Relaxed structures from a DFT study of the fcc Rh(111) / 15 atomic planes of N-terminated rock-salt TiN(111) / fcc Rh(111) junction

They can include metastable forms and reference structures, such as a clean host or a free molecule. Learned potentials proposed many of the starting structures, and made any amorphous part.

The stack (N56Rh90Ti49), relaxed in r2SCAN under constraints:
195
Lattice="8.0143 0 0 -4.0072 6.9406 0 0 0 51" pbc="T T F"
Rh 0 1.542 6.5
Rh 2.671 1.542 6.5
Rh 5.343 1.542 6.5
Rh -1.336 3.856 6.5
Rh 1.336 3.856 6.5
Rh 4.007 3.856 6.5
Rh -2.671 6.169 6.5
Rh 0 6.169 6.5
Rh 2.671 6.169 6.5
Rh 1.336 0.771 8.702
Rh 4.007 0.771 8.702
Rh 6.679 0.771 8.702
Rh 0 3.085 8.702
Rh 2.671 3.085 8.702
Rh 5.343 3.085 8.702
Rh -1.336 5.398 8.702
Rh 1.336 5.398 8.702
Rh 4.007 5.398 8.702
Rh -0.001 0.001 10.877
Rh 2.665 0 10.885
Rh 5.343 0.001 10.877
Rh -1.336 2.312 10.877
Rh 1.33 2.317 10.883
Rh 4.007 2.307 10.884
Rh -2.668 4.623 10.884
Rh 0.003 4.633 10.885
Rh 2.678 4.631 10.882
Rh 0.011 1.531 13.081
Rh 2.7 1.535 13.089
Rh 5.347 1.56 13.078
Rh 1.316 3.837 13.087
Rh -1.354 3.859 13.095
Rh 3.998 3.887 13.09
Rh -2.659 6.188 13.096
Rh 0.011 6.153 13.097
Rh 2.657 6.167 13.077
Rh 6.674 0.773 15.186
Rh 2.668 3.08 15.218
Rh 4.086 0.723 15.312
Rh 1.411 0.821 15.343
Rh -0.082 3.043 15.304
Rh 5.264 3.126 15.333
Rh 1.349 5.31 15.336
Rh -1.331 5.399 15.263
Rh 4.019 5.495 15.307
N 4.969 0.481 17.151
N 2.12 1.481 17.153
N -0.684 2.465 17.169
N 4.422 3.403 17.171
N 1.602 4.428 17.163
N -1.296 5.419 17.245
N 3.861 6.368 17.159
Ti 3.267 0.151 18.086
Ti 0.424 1.103 18.07
Ti 5.594 2.119 18.067
Ti -0.124 4.106 18.086
Ti 4.997 5.059 18.087
Ti 2.127 6.09 18.059
Ti 2.712 3.103 18.154
N 6.721 0.79 19.43
N 3.291 4.756 19.449
N 0.431 5.75 19.449
N -2.441 6.746 19.449
N 3.856 1.778 19.45
N 0.996 2.778 19.451
N -1.867 3.76 19.453
Ti 4.998 0.467 20.623
Ti -0.71 2.447 20.626
Ti 1.573 4.435 20.649
Ti -1.293 5.418 20.639
Ti 3.856 6.399 20.625
Ti 2.133 1.451 20.651
Ti 4.437 3.426 20.65
N 3.289 0.128 21.842
N 0.42 1.12 21.842
N 5.58 2.11 21.843
N 2.714 3.105 21.847
N -0.15 4.096 21.843
N 5.005 5.089 21.842
N 2.143 6.083 21.842
Ti 6.72 0.79 23.045
Ti -1.867 3.765 23.05
Ti 0.426 5.747 23.05
Ti 3.855 1.779 23.056
Ti 0.996 2.778 23.054
Ti 3.291 4.755 23.054
Ti -2.439 6.742 23.05
N 5.005 0.46 24.272
N 2.141 1.45 24.274
N -0.72 2.442 24.272
N 4.434 3.433 24.274
N 1.57 4.427 24.274
N -1.292 5.417 24.273
N 3.859 6.409 24.272
Ti 3.289 0.129 25.481
Ti 0.428 1.118 25.481
Ti 5.578 2.112 25.48
Ti 2.716 3.104 25.478
Ti -0.148 4.094 25.485
Ti 5.003 5.087 25.482
Ti 2.141 6.079 25.48
N 6.723 0.789 26.689
N 3.86 1.781 26.69
N 0.998 2.771 26.688
N -1.866 3.765 26.688
N 3.288 4.756 26.69
N 0.427 5.747 26.689
N -2.437 6.738 26.69
Ti 5.006 0.455 27.912
Ti 2.14 1.451 27.911
Ti -0.723 2.444 27.908
Ti 4.437 3.433 27.912
Ti 1.574 4.42 27.907
Ti -1.287 5.419 27.907
Ti 3.861 6.408 27.919
N 3.287 0.13 29.119
N 0.427 1.115 29.12
N 5.577 2.108 29.12
N 2.718 3.103 29.119
N -0.146 4.095 29.116
N 5.002 5.087 29.12
N 2.147 6.079 29.12
Ti 6.728 0.8 30.338
Ti 3.861 1.782 30.321
Ti 0.992 2.763 30.311
Ti -1.869 3.772 30.314
Ti 3.278 4.756 30.339
Ti 0.438 5.745 30.313
Ti -2.428 6.728 30.337
N 5.009 0.452 31.511
N 2.137 1.452 31.509
N -0.723 2.444 31.515
N 4.44 3.438 31.514
N 1.571 4.419 31.514
N -1.289 5.417 31.513
N 3.86 6.407 31.533
Ti -0.148 4.093 32.806
Ti 3.309 0.11 32.871
Ti 0.451 1.11 32.893
Ti 5.586 2.137 32.874
Ti 2.688 3.097 32.867
Ti 4.989 5.069 32.902
Ti 2.143 6.101 32.906
N 3.858 1.782 33.718
N 6.726 0.833 33.795
N 0.974 2.77 33.813
N -1.846 3.784 33.825
N 3.251 4.732 33.799
N 0.438 5.727 33.799
N -2.396 6.716 33.784
Rh 6.474 1.668 35.647
Rh 1.12 1.845 35.634
Rh 2.571 4.112 35.637
Rh 5.226 4.062 35.629
Rh 1.081 6.33 35.635
Rh 3.816 1.763 35.703
Rh -0.202 4.076 35.736
Rh -1.61 6.455 35.651
Rh 3.804 6.389 35.772
Rh 3.802 0.222 37.866
Rh 6.457 0.202 37.879
Rh 1.132 0.253 37.876
Rh -0.217 2.534 37.877
Rh 2.482 2.543 37.865
Rh 5.152 2.528 37.866
Rh 1.149 4.828 37.87
Rh 3.838 4.837 37.874
Rh -1.523 4.868 37.875
Rh -0.19 0.992 40.084
Rh 2.473 0.988 40.074
Rh 5.15 0.992 40.074
Rh -1.529 3.303 40.077
Rh 1.14 3.31 40.076
Rh 3.808 3.308 40.075
Rh -2.872 5.613 40.082
Rh -0.201 5.617 40.075
Rh 2.47 5.624 40.083
Rh 1.139 1.763 42.257
Rh 3.811 1.763 42.257
Rh 6.482 1.763 42.257
Rh -0.197 4.076 42.257
Rh 2.475 4.076 42.257
Rh 5.146 4.076 42.257
Rh -1.532 6.39 42.257
Rh 1.139 6.39 42.257
Rh 3.811 6.39 42.257
Rh 1.139 0.22 44.459
Rh 3.811 0.22 44.459
Rh 6.482 0.22 44.459
Rh -0.197 2.534 44.459
Rh 2.475 2.534 44.459
Rh 5.146 2.534 44.459
Rh -1.532 4.848 44.459
Rh 1.139 4.848 44.459
Rh 3.811 4.848 44.459

The stack (N56Rh90Ti49), relaxed in r2SCAN under constraints:
195
Lattice="8.0143 0 0 -4.0072 6.9406 0 0 0 51" pbc="T T F"
Rh 0 1.542 6.5
Rh 2.671 1.542 6.5
Rh 5.343 1.542 6.5
Rh -1.336 3.856 6.5
Rh 1.336 3.856 6.5
Rh 4.007 3.856 6.5
Rh -2.671 6.169 6.5
Rh 0 6.169 6.5
Rh 2.671 6.169 6.5
Rh 1.336 0.771 8.702
Rh 4.007 0.771 8.702
Rh 6.679 0.771 8.702
Rh 0 3.085 8.702
Rh 2.671 3.085 8.702
Rh 5.343 3.085 8.702
Rh -1.336 5.398 8.702
Rh 1.336 5.398 8.702
Rh 4.007 5.398 8.702
Rh 2.675 0.006 10.884
Rh 5.35 0.004 10.881
Rh -1.336 2.315 10.876
Rh 1.329 2.314 10.885
Rh 4.008 2.315 10.876
Rh -2.671 4.626 10.876
Rh -0.005 4.631 10.882
Rh 2.671 4.621 10.884
Rh -4.004 6.937 10.884
Rh 2.685 1.528 13.095
Rh 5.33 1.54 13.076
Rh 0.013 1.563 13.097
Rh -1.325 3.847 13.081
Rh 1.364 3.849 13.087
Rh 4.013 3.876 13.077
Rh -2.688 6.175 13.093
Rh -0.018 6.152 13.085
Rh 2.662 6.202 13.092
Rh 5.337 3.087 15.185
Rh 1.336 5.39 15.219
Rh 4.026 0.686 15.331
Rh 1.347 0.778 15.262
Rh 6.694 0.871 15.311
Rh 2.753 3.043 15.311
Rh 0.077 3.138 15.344
Rh -1.416 5.362 15.299
Rh 3.935 5.446 15.331
N 6.553 1.791 17.149
N 3.653 2.843 17.147
N 0.805 3.846 17.14
N 1.393 0.839 17.244
N -2 4.828 17.176
N 3.108 5.763 17.17
N 0.282 6.791 17.17
Ti 7.685 0.479 18.086
Ti 4.819 1.512 18.052
Ti 1.951 2.512 18.085
Ti -0.89 3.465 18.068
Ti 4.278 4.481 18.069
Ti -1.441 6.468 18.085
Ti 1.395 5.463 18.151
N 5.982 0.178 19.447
N 3.122 1.173 19.447
N 0.251 2.169 19.445
N 5.405 3.151 19.428
N 2.54 4.14 19.447
N -0.32 5.139 19.451
N -3.183 6.124 19.452
Ti 1.396 0.842 20.638
Ti 6.548 1.822 20.621
Ti 3.682 2.83 20.621
Ti 0.819 3.813 20.649
Ti -2.025 4.809 20.626
Ti 3.122 5.789 20.648
Ti 0.258 6.799 20.646
N 7.697 0.512 21.841
N 4.835 1.505 21.84
N 1.974 2.491 21.841
N -0.894 3.483 21.84
N 4.265 4.473 21.841
N 1.399 5.468 21.845
N -1.465 6.459 21.84
Ti 3.117 1.169 23.047
Ti 0.253 2.165 23.048
Ti 5.405 3.153 23.043
Ti -3.181 6.128 23.048
Ti 5.985 0.177 23.052
Ti 2.54 4.142 23.051
Ti -0.319 5.142 23.052
N 1.4 0.841 24.27
N 6.552 1.832 24.269
N 3.691 2.824 24.27
N 0.827 3.814 24.272
N -2.035 4.805 24.27
N 3.119 5.797 24.272
N 0.256 6.791 24.271
Ti 7.697 0.512 25.478
Ti 4.835 1.502 25.478
Ti 1.976 2.491 25.482
Ti -0.888 3.482 25.477
Ti 4.265 4.48 25.48
Ti 1.399 5.468 25.478
Ti -1.462 6.458 25.481
N 5.982 0.179 26.688
N 3.118 1.169 26.688
N 0.256 2.163 26.688
N 5.409 3.153 26.687
N 2.547 4.146 26.683
N -0.317 5.138 26.688
N -3.176 6.129 26.689
Ti 1.398 0.84 27.908
Ti 6.556 1.831 27.909
Ti 3.689 2.821 27.905
Ti 0.832 3.822 27.904
Ti -2.029 4.802 27.914
Ti 3.124 5.792 27.904
Ti 0.258 6.794 27.911
N 7.701 0.51 29.116
N 4.838 1.499 29.117
N 1.975 2.487 29.114
N -0.89 3.485 29.117
N 4.27 4.48 29.115
N 1.396 5.47 29.115
N -1.459 6.457 29.121
Ti 5.993 0.173 30.317
Ti 3.125 1.161 30.335
Ti 0.259 2.184 30.315
Ti 5.396 3.146 30.323
Ti 2.552 4.146 30.293
Ti -0.322 5.133 30.345
Ti -3.169 6.141 30.336
N 1.409 0.838 31.518
N 6.553 1.833 31.494
N 3.69 2.827 31.51
N 0.841 3.817 31.514
N -2.024 4.81 31.534
N 3.114 5.789 31.505
N 0.245 6.79 31.532
Ti 1.995 2.505 32.807
Ti 4.246 4.498 32.829
Ti 1.414 5.44 32.821
Ti -0.302 0.54 32.86
Ti 4.84 1.479 32.882
Ti -0.92 3.483 32.888
Ti -1.447 6.462 32.964
N 6.012 0.156 33.717
N 0.263 2.192 33.731
N 5.368 3.137 33.747
N -3.202 6.151 33.781
N 3.121 1.21 33.852
N 2.557 4.147 33.887
N -0.288 5.094 33.859
Rh 1.031 0.089 35.616
Rh 3.715 0.249 35.627
Rh -0.214 2.46 35.649
Rh 2.417 2.465 35.629
Rh 5.132 2.543 35.649
Rh 3.727 4.773 35.619
Rh 1.051 4.852 35.564
Rh 6.387 0.196 35.67
Rh -1.526 4.809 35.657
Rh -0.256 0.942 37.837
Rh 2.392 0.953 37.826
Rh 5.085 0.962 37.841
Rh -1.574 3.262 37.842
Rh 1.097 3.268 37.823
Rh 3.752 3.26 37.845
Rh -2.933 5.547 37.814
Rh -0.236 5.593 37.818
Rh 2.409 5.576 37.83
Rh 1.09 1.717 40.033
Rh 3.755 1.722 40.039
Rh 6.424 1.721 40.035
Rh -0.256 4.031 40.039
Rh 2.414 4.033 40.038
Rh 5.086 4.043 40.038
Rh -1.588 6.346 40.036
Rh 1.075 6.338 40.034
Rh 3.753 6.347 40.037
Rh 1.079 0.175 42.216
Rh 3.75 0.175 42.216
Rh 6.422 0.175 42.216
Rh -0.257 2.489 42.216
Rh 2.415 2.489 42.216
Rh 5.086 2.489 42.216
Rh -1.593 4.802 42.216
Rh 1.079 4.802 42.216
Rh 3.75 4.802 42.216
Rh -0.257 0.946 44.417
Rh 2.415 0.946 44.417
Rh 5.086 0.946 44.417
Rh -1.593 3.26 44.417
Rh 1.079 3.26 44.417
Rh 3.75 3.26 44.417
Rh -2.928 5.573 44.417
Rh -0.257 5.573 44.417
Rh 2.415 5.573 44.417

The stack (N56Rh90Ti49), relaxed in r2SCAN under constraints:
195
Lattice="8.0143 0 0 -4.0072 6.9406 0 0 0 51" pbc="T T F"
Rh 0 1.542 6.5
Rh 2.671 1.542 6.5
Rh 5.343 1.542 6.5
Rh -1.336 3.856 6.5
Rh 1.336 3.856 6.5
Rh 4.007 3.856 6.5
Rh -2.671 6.169 6.5
Rh 0 6.169 6.5
Rh 2.671 6.169 6.5
Rh 1.336 0.771 8.702
Rh 4.007 0.771 8.702
Rh 6.679 0.771 8.702
Rh 0 3.085 8.702
Rh 2.671 3.085 8.702
Rh 5.343 3.085 8.702
Rh -1.336 5.398 8.702
Rh 1.336 5.398 8.702
Rh 4.007 5.398 8.702
Rh 0.003 0.006 10.884
Rh 2.678 0.003 10.883
Rh 1.337 2.315 10.877
Rh 4.007 2.314 10.877
Rh 6.674 2.313 10.884
Rh -0.001 4.621 10.882
Rh 2.671 4.627 10.876
Rh 5.336 4.631 10.883
Rh 1.34 6.935 10.885
Rh 0.007 1.525 13.095
Rh 2.654 1.54 13.078
Rh 5.353 1.561 13.095
Rh -1.308 3.849 13.087
Rh 4.02 3.846 13.076
Rh 1.339 3.871 13.08
Rh -2.692 6.147 13.091
Rh -0.007 6.199 13.086
Rh 2.651 6.17 13.097
Rh 2.676 3.085 15.183
Rh -1.331 5.402 15.217
Rh 1.338 0.682 15.339
Rh 6.674 0.772 15.263
Rh 4.008 0.865 15.307
Rh 0.078 3.029 15.303
Rh 5.415 3.138 15.334
Rh 1.253 5.436 15.339
Rh 3.921 5.359 15.312
N 6.638 0.751 17.245
N 3.772 1.701 17.161
N 0.872 2.755 17.168
N -1.973 3.751 17.173
N 3.234 4.739 17.15
N 0.321 5.678 17.152
N -2.491 6.709 17.164
Ti 4.911 0.395 18.084
Ti 2.039 1.425 18.071
Ti -0.829 2.423 18.088
Ti 4.341 3.377 18.06
Ti 1.497 4.396 18.063
Ti 3.8 6.377 18.09
Ti -1.379 5.381 18.154
N 2.629 3.067 19.431
N 4.916 5.054 19.45
N 2.051 6.034 19.447
N 3.205 0.091 19.45
N 0.343 1.083 19.452
N 5.486 2.078 19.451
N -0.237 4.055 19.452
Ti 6.634 0.751 20.64
Ti 3.77 1.732 20.625
Ti 0.902 2.742 20.625
Ti -1.963 3.727 20.65
Ti 3.209 4.719 20.623
Ti 0.344 5.702 20.649
Ti -2.521 6.71 20.651
N 4.918 0.424 21.842
N 2.056 1.417 21.842
N -0.806 2.403 21.843
N 4.341 3.395 21.842
N 1.486 4.385 21.842
N -1.38 5.378 21.847
N 3.77 6.37 21.843
Ti 5.489 2.076 23.05
Ti 2.627 3.065 23.044
Ti 2.052 6.04 23.05
Ti 3.204 0.088 23.054
Ti 0.341 1.081 23.05
Ti -0.239 4.053 23.056
Ti 4.915 5.053 23.055
N 6.635 0.751 24.272
N 3.773 1.743 24.273
N 0.911 2.734 24.272
N -1.953 3.725 24.273
N 3.2 4.717 24.272
N 0.34 5.708 24.274
N -2.524 6.702 24.274
Ti 4.917 0.42 25.482
Ti 2.053 1.413 25.48
Ti -0.807 2.404 25.481
Ti 4.348 3.394 25.481
Ti 1.485 4.386 25.479
Ti -1.378 5.379 25.477
Ti 3.772 6.368 25.484
N 3.201 0.09 26.689
N 0.34 1.081 26.688
N 5.49 2.072 26.69
N 2.629 3.063 26.689
N -0.234 4.056 26.689
N 4.919 5.045 26.688
N 2.055 6.04 26.688
Ti 6.641 0.754 27.906
Ti 3.775 1.741 27.916
Ti 0.913 2.731 27.912
Ti -1.953 3.725 27.912
Ti 3.197 4.718 27.908
Ti 0.342 5.707 27.912
Ti -2.521 6.695 27.907
N 4.916 0.421 29.119
N 2.061 1.412 29.119
N -0.807 2.404 29.119
N 4.346 3.39 29.12
N 1.483 4.383 29.119
N -1.375 5.377 29.118
N 3.774 6.368 29.115
Ti 3.192 0.086 30.337
Ti 0.349 1.081 30.31
Ti 5.498 2.065 30.339
Ti 2.633 3.074 30.336
Ti -0.232 4.054 30.322
Ti 4.917 5.038 30.312
Ti 2.051 6.046 30.312
N 6.64 0.753 31.511
N 3.775 1.741 31.531
N 0.915 2.728 31.51
N -1.957 3.723 31.513
N 3.198 4.716 31.511
N 0.341 5.712 31.511
N -2.521 6.694 31.51
Ti 3.776 6.367 32.807
Ti 4.901 0.412 32.899
Ti 2.058 1.429 32.892
Ti -0.786 2.381 32.874
Ti 4.361 3.384 32.899
Ti 1.491 4.413 32.875
Ti -1.404 5.368 32.875
N -0.232 4.052 33.716
N 3.166 0.067 33.8
N 0.362 1.053 33.8
N 5.527 2.051 33.808
N 2.628 3.105 33.797
N 4.885 5.043 33.804
N 2.068 6.069 33.793
Rh 1.055 1.679 35.622
Rh 5.128 4.131 35.623
Rh 1.212 6.317 35.628
Rh 6.396 1.781 35.651
Rh 2.458 3.946 35.656
Rh -0.207 4.044 35.699
Rh -1.458 6.398 35.654
Rh 3.806 6.355 35.745
Rh 3.804 1.726 35.778
Rh 5.135 0.941 37.884
Rh -0.234 0.964 37.872
Rh 2.455 0.969 37.883
Rh -1.55 3.288 37.865
Rh 1.119 3.253 37.866
Rh 3.818 3.273 37.883
Rh -2.855 5.604 37.874
Rh -0.186 5.583 37.866
Rh 2.475 5.554 37.874
Rh 1.137 0.183 40.078
Rh 3.803 0.187 40.085
Rh 6.475 0.193 40.079
Rh -0.199 2.5 40.077
Rh 2.468 2.499 40.085
Rh 5.138 2.499 40.085
Rh -1.543 4.807 40.077
Rh 1.128 4.818 40.077
Rh 3.796 4.81 40.08
Rh 1.131 1.729 42.26
Rh 3.802 1.729 42.26
Rh 6.474 1.729 42.26
Rh -0.205 4.042 42.26
Rh 2.467 4.042 42.26
Rh 5.138 4.042 42.26
Rh -1.54 6.356 42.26
Rh 1.131 6.356 42.26
Rh 3.802 6.356 42.26
Rh -0.205 0.958 44.461
Rh 2.467 0.958 44.461
Rh 5.138 0.958 44.461
Rh -1.54 3.271 44.461
Rh 1.131 3.271 44.461
Rh 3.802 3.271 44.461
Rh -2.876 5.585 44.461
Rh -0.205 5.585 44.461
Rh 2.467 5.585 44.461

The stack (N56Rh90Ti49), relaxed in r2SCAN under constraints:
195
Lattice="8.0143 0 0 -4.0072 6.9406 0 0 0 51" pbc="T T F"
Rh 0 1.542 6.5
Rh 2.671 1.542 6.5
Rh 5.343 1.542 6.5
Rh -1.336 3.856 6.5
Rh 1.336 3.856 6.5
Rh 4.007 3.856 6.5
Rh -2.671 6.169 6.5
Rh 0 6.169 6.5
Rh 2.671 6.169 6.5
Rh 1.336 0.771 8.702
Rh 4.007 0.771 8.702
Rh 6.679 0.771 8.702
Rh 0 3.085 8.702
Rh 2.671 3.085 8.702
Rh 5.343 3.085 8.702
Rh -1.336 5.398 8.702
Rh 1.336 5.398 8.702
Rh 4.007 5.398 8.702
Rh -0.001 0.001 10.876
Rh 2.666 0 10.884
Rh 5.344 0.001 10.876
Rh -1.336 2.313 10.876
Rh 1.329 2.317 10.882
Rh 4.006 2.307 10.882
Rh -2.668 4.622 10.884
Rh 0.003 4.633 10.884
Rh 2.678 4.631 10.882
Rh 0.013 1.532 13.076
Rh 2.7 1.535 13.087
Rh 5.346 1.559 13.077
Rh 1.315 3.835 13.088
Rh -1.355 3.857 13.095
Rh 3.999 3.886 13.087
Rh -2.66 6.187 13.095
Rh 0.01 6.152 13.095
Rh 2.656 6.167 13.077
Rh 6.68 0.772 15.181
Rh 2.671 3.085 15.216
Rh 4.086 0.717 15.307
Rh 1.411 0.821 15.336
Rh -0.084 3.042 15.308
Rh 5.262 3.121 15.334
Rh 1.344 5.308 15.338
Rh -1.336 5.397 15.261
Rh 4.013 5.492 15.305
N 4.927 0.445 17.158
N 2.079 1.443 17.164
N -0.726 2.429 17.157
N 4.378 3.368 17.162
N 1.563 4.396 17.158
N -1.333 5.383 17.245
N 3.819 6.332 17.162
Ti 3.225 0.114 18.085
Ti 0.382 1.067 18.064
Ti 5.553 2.085 18.062
Ti -0.161 4.068 18.086
Ti 4.957 5.024 18.085
Ti 2.086 6.053 18.064
Ti 2.674 3.069 18.153
N 6.681 0.755 19.429
N 3.815 1.742 19.449
N 0.955 2.742 19.449
N -1.908 3.723 19.448
N 3.25 4.719 19.45
N 0.39 5.712 19.449
N -2.482 6.708 19.45
Ti 4.956 0.43 20.623
Ti 2.091 1.413 20.649
Ti -0.752 2.408 20.624
Ti 4.397 3.39 20.648
Ti 1.532 4.397 20.649
Ti -1.334 5.381 20.638
Ti 3.815 6.361 20.623
N 3.247 0.091 21.841
N 0.38 1.082 21.841
N 5.539 2.073 21.84
N 2.674 3.067 21.845
N -0.191 4.058 21.841
N 4.964 5.052 21.842
N 2.102 6.046 21.841
Ti 6.681 0.753 23.043
Ti -1.908 3.726 23.048
Ti 0.385 5.709 23.048
Ti -2.479 6.705 23.049
Ti 3.815 1.742 23.053
Ti 0.955 2.741 23.053
Ti 3.25 4.717 23.054
N 4.965 0.422 24.27
N 2.1 1.412 24.272
N -0.761 2.404 24.271
N 4.393 3.396 24.272
N 1.53 4.39 24.272
N -1.333 5.38 24.271
N 3.819 6.372 24.27
Ti 3.248 0.091 25.482
Ti 0.384 1.08 25.479
Ti 5.537 2.076 25.479
Ti 2.674 3.066 25.476
Ti -0.187 4.057 25.48
Ti 4.964 5.049 25.48
Ti 2.101 6.04 25.478
N 6.682 0.753 26.687
N 3.821 1.744 26.686
N 0.957 2.735 26.688
N -1.905 3.726 26.688
N 3.247 4.717 26.688
N 0.384 5.707 26.686
N -2.478 6.702 26.686
Ti 4.967 0.416 27.904
Ti 2.106 1.415 27.905
Ti -0.759 2.404 27.915
Ti 4.393 3.393 27.909
Ti 1.53 4.389 27.909
Ti -1.336 5.38 27.904
Ti 3.822 6.371 27.909
N 3.248 0.09 29.113
N 0.382 1.084 29.117
N 5.541 2.075 29.118
N 2.674 3.067 29.117
N -0.187 4.052 29.117
N 4.964 5.046 29.117
N 2.105 6.039 29.117
Ti 6.673 0.749 30.334
Ti 3.829 1.744 30.311
Ti 0.966 2.728 30.335
Ti -1.901 3.736 30.336
Ti 3.249 4.718 30.322
Ti 0.381 5.7 30.31
Ti -2.482 6.708 30.31
N 4.966 0.417 31.507
N 2.106 1.416 31.507
N -0.759 2.405 31.529
N 4.396 3.391 31.51
N 1.525 4.386 31.508
N -1.337 5.38 31.508
N 3.823 6.375 31.508
Ti 3.247 0.091 32.808
Ti 0.367 1.072 32.889
Ti 5.537 2.094 32.892
Ti 2.695 3.045 32.875
Ti -0.171 4.045 32.893
Ti 4.973 5.077 32.874
Ti 2.075 6.032 32.874
N 3.248 4.719 33.716
N 6.646 0.732 33.795
N 3.84 1.715 33.8
N 0.992 2.713 33.798
N -1.903 3.767 33.803
N 0.351 5.705 33.794
N -2.464 6.734 33.798
Rh 0.66 0.074 35.609
Rh 6.012 0.151 35.639
Rh 4.512 2.368 35.606
Rh 1.834 2.483 35.638
Rh -2.106 4.641 35.636
Rh 0.565 4.829 35.611
Rh 3.249 0.114 35.749
Rh 3.247 4.738 35.694
Rh -0.758 2.427 35.771
Rh 0.569 1.641 37.889
Rh 3.23 1.663 37.883
Rh 5.912 1.668 37.89
Rh -0.743 3.968 37.891
Rh 1.906 3.978 37.877
Rh 4.579 3.955 37.875
Rh -2.091 6.259 37.881
Rh 0.595 6.294 37.883
Rh 3.262 6.282 37.876
Rh 0.582 0.112 40.101
Rh 3.249 0.112 40.109
Rh 5.92 0.112 40.098
Rh -0.758 2.425 40.113
Rh 1.914 2.425 40.098
Rh 4.583 2.421 40.101
Rh -2.094 4.739 40.098
Rh 0.574 4.743 40.102
Rh 3.249 4.739 40.102
Rh 1.913 0.883 42.268
Rh 4.585 0.883 42.268
Rh 7.256 0.883 42.268
Rh 0.578 3.196 42.268
Rh 3.249 3.196 42.268
Rh 5.92 3.196 42.268
Rh -0.758 5.51 42.268
Rh 1.913 5.51 42.268
Rh 4.585 5.51 42.268
Rh 0.577 1.654 44.47
Rh 3.249 1.654 44.47
Rh 5.92 1.654 44.47
Rh -0.758 3.967 44.47
Rh 1.913 3.967 44.47
Rh 4.585 3.967 44.47
Rh -2.094 6.281 44.47
Rh 0.577 6.281 44.47
Rh 3.249 6.281 44.47
